Relaxed structures from a DFT study of Rh (Fm-3m); in uniaxial strain normal to (111)

They can include metastable forms, forms that only their symmetry keeps from distorting, and reference structures, such as a clean host or a free molecule. Many lattices were held, and may come from another functional.

The crystal (Rh), relaxed in r2SCAN with its uniaxial tensile strain held at 1.2% and no other strain:
{"group": "R-3m", "cell": {"a": 2.687, "c": 6.661}, "sites": [["Rh", "3a", 0, 0, 0]]}

The crystal (Rh), relaxed in r2SCAN with its uniaxial tensile strain held at 3% and no other strain:
{"group": "R-3m", "cell": {"a": 2.687, "c": 6.78}, "sites": [["Rh", "3a", 0, 0, 0]]}

The crystal (Rh), relaxed in r2SCAN with its uniaxial tensile strain held at 6% and no other strain:
{"group": "R-3m", "cell": {"a": 2.687, "c": 6.977}, "sites": [["Rh", "3a", 0, 0, 0]]}

The crystal (Rh), relaxed in r2SCAN with its uniaxial tensile strain held at 9% and no other strain:
{"group": "R-3m", "cell": {"a": 2.687, "c": 7.175}, "sites": [["Rh", "3a", 0, 0, 0]]}

The crystal (Rh), relaxed in r2SCAN with its uniaxial tensile strain held at 12% and no other strain:
{"group": "R-3m", "cell": {"a": 2.687, "c": 7.372}, "sites": [["Rh", "3a", 0, 0, 0]]}

The crystal (Rh), relaxed in r2SCAN with its uniaxial tensile strain held at 15% and no other strain:
{"group": "R-3m", "cell": {"a": 2.687, "c": 7.569}, "sites": [["Rh", "3a", 0, 0, 0]]}

The crystal (Rh), relaxed in r2SCAN with its uniaxial tensile strain held at 18% and no other strain:
{"group": "R-3m", "cell": {"a": 2.687, "c": 7.767}, "sites": [["Rh", "3a", 0, 0, 0]]}

The crystal (Rh), relaxed in r2SCAN with its uniaxial tensile strain held at 21% and no other strain:
{"group": "R-3m", "cell": {"a": 2.687, "c": 7.964}, "sites": [["Rh", "3a", 0, 0, 0]]}

The crystal (Rh), relaxed in r2SCAN with its uniaxial tensile strain held at 24% and no other strain:
{"group": "R-3m", "cell": {"a": 2.687, "c": 8.162}, "sites": [["Rh", "3a", 0, 0, 0]]}

The crystal (Rh), relaxed in r2SCAN with its uniaxial tensile strain held at 27% and no other strain:
{"group": "R-3m", "cell": {"a": 2.687, "c": 8.359}, "sites": [["Rh", "3a", 0, 0, 0]]}

The crystal (Rh), relaxed in PBEsol with its uniaxial tensile strain held at 1.2% and no other strain:
{"group": "R-3m", "cell": {"a": 2.673, "c": 6.626}, "sites": [["Rh", "3a", 0, 0, 0]]}

The crystal (Rh), relaxed in PBEsol with its uniaxial tensile strain held at 3% and no other strain:
{"group": "R-3m", "cell": {"a": 2.673, "c": 6.744}, "sites": [["Rh", "3a", 0, 0, 0]]}

The crystal (Rh), relaxed in PBEsol with its uniaxial tensile strain held at 6% and no other strain:
{"group": "R-3m", "cell": {"a": 2.673, "c": 6.94}, "sites": [["Rh", "3a", 0, 0, 0]]}

The crystal (Rh), relaxed in PBEsol with its uniaxial tensile strain held at 9% and no other strain:
{"group": "R-3m", "cell": {"a": 2.673, "c": 7.137}, "sites": [["Rh", "3a", 0, 0, 0]]}

The crystal (Rh), relaxed in PBEsol with its uniaxial tensile strain held at 12% and no other strain:
{"group": "R-3m", "cell": {"a": 2.673, "c": 7.333}, "sites": [["Rh", "3a", 0, 0, 0]]}

The crystal (Rh), relaxed in PBEsol with its uniaxial tensile strain held at 15% and no other strain:
{"group": "R-3m", "cell": {"a": 2.673, "c": 7.53}, "sites": [["Rh", "3a", 0, 0, 0]]}

The crystal (Rh), relaxed in PBEsol with its uniaxial tensile strain held at 18% and no other strain:
{"group": "R-3m", "cell": {"a": 2.673, "c": 7.726}, "sites": [["Rh", "3a", 0, 0, 0]]}

The crystal (Rh), relaxed in PBEsol with its uniaxial tensile strain held at 21% and no other strain:
{"group": "R-3m", "cell": {"a": 2.673, "c": 7.923}, "sites": [["Rh", "3a", 0, 0, 0]]}

The crystal (Rh), relaxed in PBEsol with its uniaxial tensile strain held at 24% and no other strain:
{"group": "R-3m", "cell": {"a": 2.673, "c": 8.119}, "sites": [["Rh", "3a", 0, 0, 0]]}

The crystal (Rh), relaxed in PBEsol with its uniaxial tensile strain held at 27% and no other strain:
{"group": "R-3m", "cell": {"a": 2.673, "c": 8.315}, "sites": [["Rh", "3a", 0, 0, 0]]}

The crystal (Rh), relaxed in RPBE with its uniaxial tensile strain held at 1.2% and no other strain:
{"group": "R-3m", "cell": {"a": 2.725, "c": 6.754}, "sites": [["Rh", "3a", 0, 0, 0]]}

The crystal (Rh), relaxed in RPBE with its uniaxial tensile strain held at 3% and no other strain:
{"group": "R-3m", "cell": {"a": 2.725, "c": 6.874}, "sites": [["Rh", "3a", 0, 0, 0]]}

The crystal (Rh), relaxed in RPBE with its uniaxial tensile strain held at 6% and no other strain:
{"group": "R-3m", "cell": {"a": 2.725, "c": 7.075}, "sites": [["Rh", "3a", 0, 0, 0]]}

The crystal (Rh), relaxed in RPBE with its uniaxial tensile strain held at 9% and no other strain:
{"group": "R-3m", "cell": {"a": 2.725, "c": 7.275}, "sites": [["Rh", "3a", 0, 0, 0]]}

The crystal (Rh), relaxed in RPBE with its uniaxial tensile strain held at 12% and no other strain:
{"group": "R-3m", "cell": {"a": 2.725, "c": 7.475}, "sites": [["Rh", "3a", 0, 0, 0]]}

The crystal (Rh), relaxed in RPBE with its uniaxial tensile strain held at 15% and no other strain:
{"group": "R-3m", "cell": {"a": 2.725, "c": 7.675}, "sites": [["Rh", "3a", 0, 0, 0]]}

The crystal (Rh), relaxed in RPBE with its uniaxial tensile strain held at 18% and no other strain:
{"group": "R-3m", "cell": {"a": 2.725, "c": 7.876}, "sites": [["Rh", "3a", 0, 0, 0]]}

The crystal (Rh), relaxed in RPBE with its uniaxial tensile strain held at 21% and no other strain:
{"group": "R-3m", "cell": {"a": 2.725, "c": 8.076}, "sites": [["Rh", "3a", 0, 0, 0]]}

The crystal (Rh), relaxed in RPBE with its uniaxial tensile strain held at 24% and no other strain:
{"group": "R-3m", "cell": {"a": 2.725, "c": 8.276}, "sites": [["Rh", "3a", 0, 0, 0]]}

The crystal (Rh), relaxed in RPBE with its uniaxial tensile strain held at 27% and no other strain:
{"group": "R-3m", "cell": {"a": 2.725, "c": 8.476}, "sites": [["Rh", "3a", 0, 0, 0]]}
